Relaxed structures from a DFT study of B substituting for Si at the coincidence interface of Si-terminated CoSi2(111) with Ru(0001)

They can include metastable forms and reference structures, such as a clean host or a free molecule. Learned potentials proposed many of the starting structures, and made any amorphous part.

A periodic cell (BCo35Ru52Si69), relaxed in r2SCAN with the first 34 atoms held:
157
Lattice="9.3964 3.255 0 -7.5171 6.51 0 5.6379 -1.085 23.7908" pbc="T T T"
Ru 3.912 2.855 18.976
Ru 2.38 4.944 18.976
Ru 4.955 5.226 18.976
Ru 8.289 0.727 19.127
Ru 1.214 2.445 19.085
Ru 6.659 3.095 19.085
Ru 12.126 3.571 19.127
Ru 7.745 5.472 19.127
Ru 3.374 7.486 19.085
Ru 5.478 0.576 19.239
Ru -0.377 4.727 19.239
Ru 6.146 7.722 19.239
Ru 9.387 3.257 19.702
Si 7.393 1.989 21.032
Si 11.482 2.164 21.032
Si -1.889 5.427 21.043
Si 9.285 5.617 21.032
Si 3.792 1.95 21.06
Si 1.656 5.5 21.06
Si 5.798 5.575 21.06
Co 3.749 4.342 21.362
Co 9.461 1.158 21.522
Co 7.531 4.242 21.522
Co 11.167 4.371 21.522
Co 5.596 1.034 21.928
Co -0.04 4.396 21.928
Co 5.69 7.596 21.928
Si 1.897 3.27 22.482
Si 5.603 3.274 22.482
Si 9.387 3.257 22.494
Si 3.747 6.482 22.482
Si 7.528 0.05 22.628
Si 13.093 3.25 22.628
Si 7.539 6.47 22.628
Si -1.894 5.421 0.135
Si 3.763 2.176 0.177
Si 1.864 5.39 0.176
Si 5.596 5.431 0.179
Si -0.028 2.158 0.372
Si -5.655 5.419 0.37
Si -0.025 8.668 0.367
Co -3.732 4.325 0.985
Co 3.738 4.327 0.975
Co -0.029 4.37 0.988
Co -1.934 7.554 0.989
Co 1.898 1.099 1.085
Co 7.441 4.348 1.09
Co 1.859 7.533 1.078
Si 5.579 3.217 1.837
Si 9.368 3.24 1.812
Si -1.89 3.264 1.827
Si 1.853 3.276 1.819
Si -3.77 6.475 1.849
Si -0.051 6.495 1.83
Si 3.772 6.481 1.791
Si -3.787 4.33 3.327
Si -0.022 4.311 3.327
Si 3.722 4.315 3.303
Si -1.915 7.563 3.324
Si 1.854 1.063 3.371
Si 7.444 4.31 3.381
Si 1.839 7.558 3.365
Co -1.921 3.239 4.12
Co 1.871 3.227 4.137
Co 9.354 3.229 4.088
Co -0.042 6.468 4.129
Co 3.731 6.47 4.082
Co 5.547 3.208 4.163
Co -3.781 6.503 4.162
Si -0.045 2.147 4.836
Si 7.465 2.136 4.832
Si 3.72 8.641 4.831
Si -1.914 5.393 4.914
Si 1.851 5.397 4.904
Si 5.597 5.395 4.904
Si 3.708 2.133 5.005
Si -1.963 3.239 6.419
Si 1.869 3.232 6.428
Si 9.325 3.208 6.357
Si -0.029 6.435 6.425
Si -3.768 6.505 6.449
Si 3.713 6.454 6.38
Si 5.516 3.21 6.48
Co 7.429 2.11 7.111
Co -0.054 2.178 7.12
Co 3.745 8.615 7.112
Co -1.921 5.392 7.244
Co 1.873 5.35 7.245
Co 5.546 5.387 7.234
Co 3.67 2.134 7.565
Si 1.746 1 7.746
Si 7.478 4.305 7.83
Si 1.836 7.569 7.842
Si 5.605 1.038 8.032
Si -0.035 4.336 8.023
Si 5.616 7.542 8.025
Si 3.737 4.334 8.172
Si 7.449 2.126 9.35
Si 0.056 2.19 9.379
Si 3.804 8.719 9.361
Si -1.899 5.411 9.514
Si 5.656 5.408 9.513
Si 1.885 5.472 9.528
B 3.719 2.652 9.565
Co 2.219 1.265 9.891
Co 7.619 4.277 10.054
Co 1.871 7.713 10.073
Co 5.465 1.069 10.391
Co -0.012 4.432 10.444
Co 5.712 7.515 10.468
Co 3.804 4.395 10.652
Si 1.794 3.181 10.887
Si 5.845 3.217 10.902
Si 9.504 3.329 10.919
Si 0.032 6.708 10.934
Si 3.564 -0.082 11.009
Si 7.633 6.306 10.965
Si 3.657 6.786 10.957
Ru -1.892 5.445 12.237
Ru 1.405 1.003 12.7
Ru 7.895 3.962 12.741
Ru 6.731 1.472 12.848
Ru 2.025 8.142 12.75
Ru 4.118 1.229 12.888
Ru -0.223 3.229 12.856
Ru 0.843 5.617 12.891
Ru 6.299 6.249 12.912
Ru 4.773 8.352 12.878
Ru 2.552 3.475 13.012
Ru 5.139 3.759 13.009
Ru 3.596 5.849 13.027
Ru 2.751 0.255 14.91
Ru 5.508 0.463 14.931
Ru 1.133 2.455 14.931
Ru 6.718 3.022 14.935
Ru 9.404 3.276 14.855
Ru -0.487 4.778 14.949
Ru 7.817 5.527 14.909
Ru 0.707 7.276 14.903
Ru 3.423 7.579 14.946
Ru 3.933 2.713 15.023
Ru 2.247 5.022 15.021
Ru 5.094 5.316 15.029
Ru 6.246 7.812 14.964
Ru 9.507 1.732 17.044
Ru 2.419 3.381 16.962
Ru 5.26 3.675 16.964
Ru 8.002 3.928 17.037
Ru 10.667 4.138 17.031
Ru 0.797 5.682 17.05
Ru 3.578 5.987 16.965
Ru 4.077 1.122 17.05
Ru 6.793 1.427 17.07
Ru -0.299 3.171 17.075
Ru -1.884 5.435 17.121
Ru 6.384 6.239 17.053
Ru 4.757 8.444 17.079

A slab (BCo35Ru52Si69), relaxed in r2SCAN with the first 34 atoms held:
157
Lattice="9.3964 3.255 0 -7.5171 6.51 0 0 0 34.78" pbc="T T F"
Ru 3.912 2.855 12.574
Ru 2.38 4.944 12.574
Ru 4.955 5.226 12.574
Ru -1.651 2.217 12.725
Ru 1.214 2.445 12.683
Ru 6.659 3.095 12.683
Ru -4.788 6.826 12.725
Ru 0.772 7.237 12.725
Ru 3.374 7.486 12.683
Ru -3.25 4.467 12.837
Ru -0.377 4.727 12.837
Ru -2.039 7.086 12.837
Ru 9.387 3.257 13.3
Si -0.111 2.362 14.631
Si -5.432 5.419 14.631
Si -1.889 5.427 14.641
Si -0.124 8.499 14.631
Si 3.792 1.951 14.658
Si 1.656 5.5 14.658
Si 5.798 5.575 14.658
Co 3.749 4.342 14.96
Co 1.771 1.116 15.12
Co 7.531 4.242 15.12
Co 1.944 7.668 15.12
Co -3.706 4.341 15.526
Co -0.04 4.396 15.526
Co -1.921 7.544 15.526
Si 1.897 3.27 16.08
Si 5.603 3.274 16.08
Si 9.387 3.257 16.092
Si 3.747 6.482 16.08
Si -1.857 3.215 16.226
Si -3.821 6.505 16.226
Si 0.011 6.56 16.226
Ru 1.298 0.908 6.505
Ru -3.038 2.942 6.517
Ru -0.306 3.17 6.52
Ru 2.449 3.412 6.504
Ru 5.206 3.676 6.503
Ru 7.95 3.932 6.504
Ru -4.63 5.183 6.52
Ru -1.886 5.424 6.523
Ru 0.841 5.671 6.517
Ru 3.6 5.933 6.504
Ru -3.463 7.665 6.517
Ru -0.721 7.923 6.519
Ru 2.006 8.181 6.504
Ru -1.592 2.255 8.54
Ru 1.123 2.482 8.517
Ru 3.912 2.736 8.514
Ru 6.674 2.993 8.517
Ru 9.388 3.256 8.534
Ru 2.28 5.003 8.514
Ru 5.059 5.282 8.514
Ru -4.779 6.754 8.539
Ru 0.709 7.266 8.539
Ru 3.455 7.546 8.518
Ru -3.184 4.534 8.562
Ru -0.466 4.75 8.563
Ru -2.012 6.995 8.561
Ru 2.43 3.393 10.542
Ru 5.231 3.674 10.542
Ru 3.588 5.96 10.542
Ru -3.04 2.961 10.634
Ru 0.824 5.664 10.634
Ru -3.447 7.659 10.634
Ru 1.266 0.893 10.66
Ru -0.296 3.168 10.681
Ru 7.978 3.916 10.661
Ru -4.642 5.178 10.681
Ru -1.888 5.428 10.723
Ru -0.728 7.937 10.682
Ru 2.003 8.217 10.661
Si 3.746 4.341 17.511
Si 1.847 1.093 17.564
Si 7.506 4.314 17.561
Si 1.886 7.611 17.564
Si -3.769 4.333 17.752
Si -0.006 4.337 17.755
Si -1.9 7.59 17.756
Co 1.918 3.236 18.37
Co 5.608 3.296 18.364
Co 9.383 3.257 18.363
Co 3.71 6.478 18.365
Co -1.882 3.203 18.47
Co -3.816 6.522 18.475
Co 0.024 6.533 18.471
Si 0.028 2.153 19.194
Si 3.762 2.18 19.215
Si -5.684 5.4 19.194
Si -1.893 5.419 19.21
Si 1.878 5.393 19.198
Si 5.597 5.426 19.192
Si -0.021 8.717 19.174
Si 1.892 3.236 20.706
Si 5.627 3.256 20.695
Si 9.379 3.263 20.695
Si 3.735 6.494 20.696
Si -1.893 3.245 20.752
Si -3.791 6.488 20.761
Si -0.015 6.5 20.757
Co 3.769 2.15 21.52
Co 0.004 2.176 21.5
Co -5.688 5.402 21.501
Co -1.899 5.412 21.501
Co 1.867 5.404 21.491
Co 5.613 5.418 21.48
Co -0.017 8.683 21.471
Si 1.868 1.069 22.242
Si -3.793 4.328 22.238
Si 3.749 4.324 22.235
Si 7.506 4.344 22.226
Si -0.012 4.33 22.265
Si -1.882 7.582 22.266
Si 1.849 7.579 22.258
Si 3.797 2.118 23.82
Si -0.003 2.209 23.808
Si -5.711 5.385 23.806
Si -1.913 5.406 23.772
Si 1.874 5.396 23.768
Si 5.62 5.412 23.776
Si -0.009 8.69 23.753
Co 1.871 1.066 24.54
Co -3.798 4.327 24.537
Co 3.751 4.307 24.535
Co 7.513 4.346 24.527
Co -0.021 4.46 24.621
B -0.012 6.481 24.645
Co -1.757 7.513 24.622
Co 1.735 7.505 24.614
Si -1.91 3.244 25.314
Si 1.874 3.229 25.313
Si 5.637 3.249 25.309
Si 9.383 3.25 25.304
Si -3.776 6.488 25.317
Si 3.741 6.48 25.309
Co -0.017 6.489 26.631
Si 1.866 1.065 26.847
Si -3.792 4.306 26.836
Si 3.765 4.314 26.837
Si 7.498 4.344 26.831
Si -0.02 4.223 26.87
Si -1.977 7.624 26.868
Si 1.946 7.621 26.863
Co -1.884 3.232 27.619
Co 1.846 3.24 27.617
Co 5.617 3.225 27.611
Co -3.76 6.504 27.622
Co 3.733 6.501 27.613
Co 1.868 9.728 27.608
Si 1.828 5.426 28.046
Si -0.016 8.625 28.043
Si -1.864 5.421 28.053
Si -0.011 2.114 28.275
Si 3.709 2.166 28.279
Si -5.628 5.429 28.274
Si 5.618 5.407 28.273

A slab (BCo35Ru52Si69), relaxed in r2SCAN with the first 34 atoms held:
157
Lattice="9.3964 3.255 0 -7.5171 6.51 0 0 0 34.78" pbc="T T F"
Ru 3.912 2.855 12.574
Ru 2.38 4.944 12.574
Ru 4.955 5.226 12.574
Ru -1.651 2.217 12.725
Ru 1.214 2.445 12.683
Ru 6.659 3.095 12.683
Ru -4.788 6.826 12.725
Ru 0.772 7.237 12.725
Ru 3.374 7.486 12.683
Ru -3.25 4.467 12.837
Ru -0.377 4.727 12.837
Ru -2.039 7.086 12.837
Ru 9.387 3.257 13.3
Si -0.111 2.362 14.631
Si -5.432 5.419 14.631
Si -1.889 5.427 14.641
Si -0.124 8.499 14.631
Si 3.792 1.951 14.658
Si 1.656 5.5 14.658
Si 5.798 5.575 14.658
Co 3.749 4.342 14.96
Co 1.771 1.116 15.12
Co 7.531 4.242 15.12
Co 1.944 7.668 15.12
Co -3.706 4.341 15.526
Co -0.04 4.396 15.526
Co -1.921 7.544 15.526
Si 1.897 3.27 16.08
Si 5.603 3.274 16.08
Si 9.387 3.257 16.092
Si 3.747 6.482 16.08
Si -1.857 3.215 16.226
Si -3.821 6.505 16.226
Si 0.011 6.56 16.226
Ru 1.297 0.908 6.505
Ru -3.038 2.942 6.518
Ru -0.306 3.171 6.52
Ru 2.449 3.413 6.504
Ru 5.206 3.677 6.504
Ru 7.95 3.932 6.505
Ru -4.63 5.183 6.52
Ru -1.886 5.425 6.523
Ru 0.841 5.671 6.517
Ru 3.6 5.933 6.504
Ru -3.463 7.665 6.517
Ru -0.722 7.923 6.519
Ru 2.006 8.182 6.505
Ru -1.592 2.256 8.54
Ru 1.123 2.482 8.517
Ru 3.912 2.736 8.514
Ru 6.674 2.994 8.517
Ru 9.387 3.257 8.534
Ru 2.28 5.003 8.514
Ru 5.059 5.282 8.514
Ru -4.779 6.754 8.539
Ru 0.709 7.266 8.539
Ru 3.455 7.546 8.518
Ru -3.184 4.534 8.563
Ru -0.466 4.75 8.563
Ru -2.012 6.995 8.562
Ru 2.43 3.394 10.542
Ru 5.231 3.674 10.543
Ru 3.588 5.96 10.543
Ru -3.04 2.962 10.634
Ru 0.824 5.664 10.635
Ru -3.448 7.659 10.634
Ru 1.266 0.893 10.66
Ru -0.296 3.168 10.681
Ru 7.978 3.916 10.662
Ru -4.642 5.178 10.682
Ru -1.889 5.429 10.723
Ru -0.728 7.937 10.682
Ru 2.003 8.217 10.661
Si 3.753 4.342 17.514
Si 1.853 1.096 17.563
Si 7.513 4.318 17.562
Si 1.893 7.611 17.563
Si -3.762 4.337 17.752
Si -0.002 4.345 17.752
Si -1.889 7.598 17.753
Co 1.922 3.242 18.366
Co 5.621 3.305 18.367
Co 9.392 3.257 18.361
Co 3.719 6.478 18.369
Co -1.878 3.21 18.475
Co -3.804 6.529 18.472
Co 0.033 6.539 18.474
Si 0.034 2.157 19.184
Si 3.772 2.191 19.208
Si -5.671 5.402 19.183
Si -1.883 5.426 19.216
Si 1.885 5.397 19.204
Si 5.607 5.431 19.208
Si -0.011 8.72 19.183
Si 0.002 0.001 20.694
Si 1.887 3.25 20.701
Si 5.638 3.266 20.701
Si 3.75 6.503 20.705
Si -1.88 3.253 20.763
Si -3.761 6.51 20.757
Si -0.001 6.513 20.761
Co 0.01 2.163 21.482
Co 3.767 2.175 21.498
Co -5.649 5.414 21.479
Co -1.88 5.423 21.51
Co 1.878 5.414 21.498
Co 5.628 5.428 21.504
Co 0.001 8.695 21.479
Si 1.883 1.077 22.239
Si 3.756 4.338 22.248
Si 7.517 4.345 22.249
Si -1.874 7.6 22.248
Si 1.872 7.591 22.245
Si -3.767 4.34 22.257
Si 0.001 4.33 22.258
Si -0.002 2.157 23.789
Si 3.765 2.166 23.792
Si -5.643 5.417 23.783
Si -1.866 5.417 23.805
Si 1.882 5.421 23.796
Si 5.636 5.434 23.802
Si 0.006 8.679 23.784
Co 1.884 1.074 24.543
Co 0.015 4.324 24.57
Co 3.76 4.338 24.551
Co 7.51 4.335 24.562
Co -3.758 4.351 24.569
Co -1.867 7.591 24.551
Co 1.877 7.588 24.556
Si 1.891 3.239 25.319
Si 5.636 3.248 25.317
Si -1.877 3.251 25.324
Si -3.749 6.514 25.321
Si 0.006 6.497 25.332
Si 3.762 6.509 25.323
Si 1.88 9.759 25.316
Si 1.886 1.08 26.835
Si 3.764 4.331 26.842
Si -1.876 7.59 26.841
Si 0.033 4.318 26.87
Si 7.494 4.319 26.865
Si -3.754 4.368 26.869
Si 1.881 7.588 26.858
B 3.769 2.16 27.648
Co -1.874 3.248 27.599
Co 1.991 3.187 27.623
Co 5.542 3.19 27.619
Co -7.516 6.508 27.602
Co 0.002 6.497 27.619
Co 3.768 6.504 27.608
Co -3.756 6.623 27.624
Si 0.003 2.18 28.239
Si -1.89 5.408 28.244
Si 5.659 5.413 28.238
Si -5.623 5.416 28.252
Si 1.875 5.409 28.256
Si 0.002 8.688 28.254

A slab (BCo35Ru52Si69), relaxed in r2SCAN with the first 34 atoms held:
157
Lattice="9.3964 3.255 0 -7.5171 6.51 0 0 0 34.78" pbc="T T F"
Ru 3.912 2.855 12.574
Ru 2.38 4.944 12.574
Ru 4.955 5.226 12.574
Ru -1.651 2.217 12.725
Ru 1.214 2.445 12.683
Ru 6.659 3.095 12.683
Ru -4.788 6.826 12.725
Ru 0.772 7.237 12.725
Ru 3.374 7.486 12.683
Ru -3.25 4.467 12.837
Ru -0.377 4.727 12.837
Ru -2.039 7.086 12.837
Ru 9.387 3.257 13.3
Si -0.111 2.362 14.631
Si -5.432 5.419 14.631
Si -1.889 5.427 14.641
Si -0.124 8.499 14.631
Si 3.792 1.951 14.658
Si 1.656 5.5 14.658
Si 5.798 5.575 14.658
Co 3.749 4.342 14.96
Co 1.771 1.116 15.12
Co 7.531 4.242 15.12
Co 1.944 7.668 15.12
Co -3.706 4.341 15.526
Co -0.04 4.396 15.526
Co -1.921 7.544 15.526
Si 1.897 3.27 16.08
Si 5.603 3.274 16.08
Si 9.387 3.257 16.092
Si 3.747 6.482 16.08
Si -1.857 3.215 16.226
Si -3.821 6.505 16.226
Si 0.011 6.56 16.226
Ru 1.298 0.908 6.505
Ru -3.039 2.942 6.517
Ru -0.305 3.17 6.52
Ru 2.449 3.412 6.504
Ru 5.206 3.676 6.503
Ru 7.95 3.931 6.504
Ru -4.63 5.182 6.52
Ru -1.886 5.424 6.523
Ru 0.841 5.67 6.517
Ru 3.6 5.932 6.503
Ru -3.463 7.665 6.517
Ru -0.722 7.922 6.518
Ru 2.006 8.181 6.504
Ru -1.592 2.255 8.539
Ru 1.123 2.482 8.517
Ru 3.912 2.736 8.514
Ru 6.674 2.993 8.517
Ru 9.388 3.256 8.533
Ru 2.28 5.003 8.514
Ru 5.059 5.281 8.514
Ru -4.779 6.754 8.539
Ru 0.709 7.265 8.539
Ru 3.455 7.546 8.518
Ru -3.184 4.533 8.562
Ru -0.466 4.749 8.562
Ru -2.012 6.995 8.561
Ru 2.43 3.393 10.542
Ru 5.231 3.673 10.542
Ru 3.588 5.96 10.542
Ru -3.04 2.961 10.634
Ru 0.824 5.664 10.634
Ru -3.447 7.659 10.634
Ru 1.266 0.893 10.66
Ru -0.296 3.168 10.681
Ru 7.978 3.916 10.661
Ru -4.642 5.178 10.681
Ru -1.888 5.428 10.722
Ru -0.728 7.937 10.681
Ru 2.003 8.217 10.66
Si 3.75 4.345 17.508
Si 1.851 1.092 17.563
Si 7.506 4.316 17.561
Si 1.888 7.608 17.559
Si -3.77 4.34 17.751
Si 0.001 4.34 17.753
Si -1.901 7.592 17.756
Co 1.932 3.239 18.371
Co 5.609 3.302 18.368
Co 9.385 3.251 18.355
Co 3.711 6.482 18.367
Co -1.884 3.211 18.466
Co -3.817 6.525 18.486
Co 0.027 6.534 18.471
Si 0.034 2.154 19.149
Si 3.772 2.183 19.238
Si -5.684 5.401 19.208
Si -1.89 5.426 19.216
Si 1.881 5.397 19.205
Si 5.598 5.434 19.192
Si -0.023 8.718 19.173
Si 1.911 3.239 20.705
Si -1.896 3.263 20.742
Si 5.629 3.272 20.7
Si 3.73 6.507 20.697
Si 1.861 9.748 20.676
Si -3.801 6.493 20.77
Si -0.017 6.519 20.752
Co 0.011 2.141 21.422
Co -5.708 5.395 21.538
Co -1.898 5.438 21.516
Co 1.866 5.421 21.501
Co 5.604 5.441 21.484
Co -0.017 8.698 21.474
Co 3.797 2.153 21.56
Si 1.878 1.077 22.226
Si -3.785 4.349 22.242
Si -0.007 4.298 22.16
Si 3.744 4.345 22.24
Si 7.502 4.377 22.206
Si -1.854 7.586 22.326
Si 1.816 7.57 22.31
Si 0.042 2.087 23.723
Si -0.009 8.827 23.711
Si -5.788 5.378 23.832
Si -1.859 5.434 23.813
Si 1.806 5.412 23.803
Si 5.614 5.475 23.783
Si 3.858 2.152 23.858
Co -0.035 4.211 24.417
Co 1.941 1.04 24.533
Co -3.833 4.406 24.542
Co 3.748 4.365 24.536
Co 7.51 4.401 24.519
Co -1.544 7.525 24.742
Co 1.527 7.511 24.726
B -0.014 6.094 25.013
Si -0.01 0.061 25.336
Si 1.874 3.235 25.259
Si -1.942 3.296 25.295
Si 5.643 3.329 25.342
Si 3.692 6.546 25.316
Si -3.685 6.555 25.344
Si -0.015 4.446 26.663
Si 1.887 1.192 26.843
Si -3.791 4.461 26.846
Si 3.755 4.467 26.836
Si 7.504 4.489 26.834
Co -0.008 6.723 26.913
Si 1.947 7.8 26.948
Si -1.962 7.808 26.96
Co 1.839 3.403 27.541
Co 0.002 0.16 27.634
Co -1.866 3.417 27.573
Co 5.61 3.423 27.641
Co 3.734 6.646 27.609
Co -3.746 6.655 27.63
Si 1.772 5.575 28.04
Si -1.799 5.579 28.062
Si -0.01 8.836 28.149
Si -0.011 2.335 28.23
Si 3.693 2.331 28.283
Si -5.623 5.579 28.307
Si 5.653 5.6 28.272

A slab (BCo35Ru52Si69), relaxed in r2SCAN with the first 34 atoms held:
157
Lattice="9.3964 3.255 0 -7.5171 6.51 0 0 0 34.78" pbc="T T F"
Ru 3.912 2.855 12.574
Ru 2.38 4.944 12.574
Ru 4.955 5.226 12.574
Ru -1.651 2.217 12.725
Ru 1.214 2.445 12.683
Ru 6.659 3.095 12.683
Ru -4.788 6.826 12.725
Ru 0.772 7.237 12.725
Ru 3.374 7.486 12.683
Ru -3.25 4.467 12.837
Ru -0.377 4.727 12.837
Ru -2.039 7.086 12.837
Ru 9.387 3.257 13.3
Si -0.111 2.362 14.631
Si -5.432 5.419 14.631
Si -1.889 5.427 14.641
Si -0.124 8.499 14.631
Si 3.792 1.951 14.658
Si 1.656 5.5 14.658
Si 5.798 5.575 14.658
Co 3.749 4.342 14.96
Co 1.771 1.116 15.12
Co 7.531 4.242 15.12
Co 1.944 7.668 15.12
Co -3.706 4.341 15.526
Co -0.04 4.396 15.526
Co -1.921 7.544 15.526
Si 1.897 3.27 16.08
Si 5.603 3.274 16.08
Si 9.387 3.257 16.092
Si 3.747 6.482 16.08
Si -1.857 3.215 16.226
Si -3.821 6.505 16.226
Si 0.011 6.56 16.226
Ru 1.298 0.908 6.505
Ru -3.039 2.942 6.517
Ru -0.306 3.17 6.52
Ru 2.449 3.412 6.504
Ru 5.206 3.676 6.503
Ru 7.95 3.931 6.504
Ru -4.63 5.183 6.52
Ru -1.886 5.425 6.523
Ru 0.841 5.671 6.517
Ru 3.6 5.932 6.503
Ru -3.462 7.665 6.517
Ru -0.722 7.922 6.518
Ru 2.006 8.181 6.504
Ru -1.592 2.255 8.539
Ru 1.123 2.482 8.517
Ru 3.912 2.736 8.514
Ru 6.674 2.993 8.517
Ru 9.387 3.256 8.533
Ru 2.28 5.003 8.514
Ru 5.059 5.282 8.514
Ru -4.779 6.754 8.539
Ru 0.709 7.266 8.539
Ru 3.455 7.546 8.518
Ru -3.184 4.534 8.562
Ru -0.466 4.749 8.562
Ru -2.012 6.995 8.561
Ru 2.43 3.393 10.542
Ru 5.231 3.674 10.542
Ru 3.588 5.96 10.542
Ru -3.04 2.961 10.634
Ru 0.824 5.664 10.635
Ru -3.448 7.659 10.634
Ru 1.266 0.893 10.66
Ru -0.296 3.167 10.681
Ru 7.978 3.916 10.661
Ru -4.642 5.178 10.681
Ru -1.888 5.428 10.723
Ru -0.728 7.937 10.682
Ru 2.003 8.217 10.66
Si 3.747 4.344 17.515
Si 1.849 1.099 17.562
Si 7.513 4.318 17.561
Si 1.892 7.611 17.564
Si -3.769 4.335 17.753
Si -0.009 4.345 17.752
Si -1.893 7.598 17.751
Co -0.005 0.003 18.361
Co 1.911 3.245 18.369
Co 5.616 3.307 18.363
Co 3.713 6.477 18.376
Co -1.885 3.206 18.474
Co -3.813 6.529 18.469
Co 0.029 6.538 18.47
Si 0.025 2.156 19.195
Si 3.764 2.194 19.187
Si -5.677 5.399 19.192
Si -1.891 5.423 19.199
Si 1.878 5.399 19.214
Si 5.599 5.431 19.215
Si -0.015 8.722 19.166
Si 0.004 0.003 20.694
Si 1.87 3.253 20.706
Si 5.628 3.271 20.696
Si 3.74 6.501 20.714
Si -1.887 3.237 20.762
Si -3.778 6.499 20.753
Si 0.004 6.503 20.753
Co 0.005 8.697 21.449
Co 0.004 2.159 21.502
Co 3.745 2.177 21.47
Co -5.658 5.411 21.498
Co -1.887 5.408 21.479
Co 1.873 5.409 21.517
Co 5.617 5.424 21.517
Si -1.881 7.597 22.158
Si 1.878 1.076 22.263
Si -3.772 4.334 22.268
Si -0.011 4.328 22.272
Si 3.748 4.331 22.268
Si 7.51 4.337 22.262
Si 1.863 7.589 22.26
Si 0.005 8.678 23.745
Si -0.004 2.162 23.82
Si 3.746 2.178 23.759
Si -5.652 5.422 23.811
Si -1.898 5.405 23.762
Si 1.866 5.412 23.824
Si 5.631 5.42 23.825
Co -1.884 7.59 24.42
Co 1.903 1.088 24.58
Co -3.763 4.349 24.587
Co -0.036 4.347 24.587
Co 3.757 4.318 24.587
Co 7.507 4.306 24.578
Co 1.849 7.587 24.579
Si 5.63 3.171 25.327
Si -3.693 6.54 25.333
Si -0.078 6.541 25.334
Si 3.746 6.503 25.339
Si -1.896 3.217 25.364
Si 1.846 3.265 25.361
Si -7.498 6.514 25.351
B -1.887 7.584 26.388
Si 1.98 1.121 26.884
Si 7.493 4.22 26.882
Si 3.774 4.289 26.882
Si -3.742 4.373 26.881
Si -0.102 4.402 26.887
Si 1.823 7.59 26.875
Co 5.649 2.77 27.57
Co 1.807 3.352 27.65
Co -7.403 6.508 27.641
Co 3.747 6.502 27.61
Co -0.429 6.724 27.578
Co -3.362 6.758 27.578
Co -1.946 3.139 27.654
Si -0.008 2.163 28.222
Si 5.606 5.224 28.249
Si -5.467 5.496 28.249
Si 1.704 5.539 28.25
Si 3.593 2.292 28.413
Si -1.922 5.216 28.416
Si 0.185 8.746 28.408
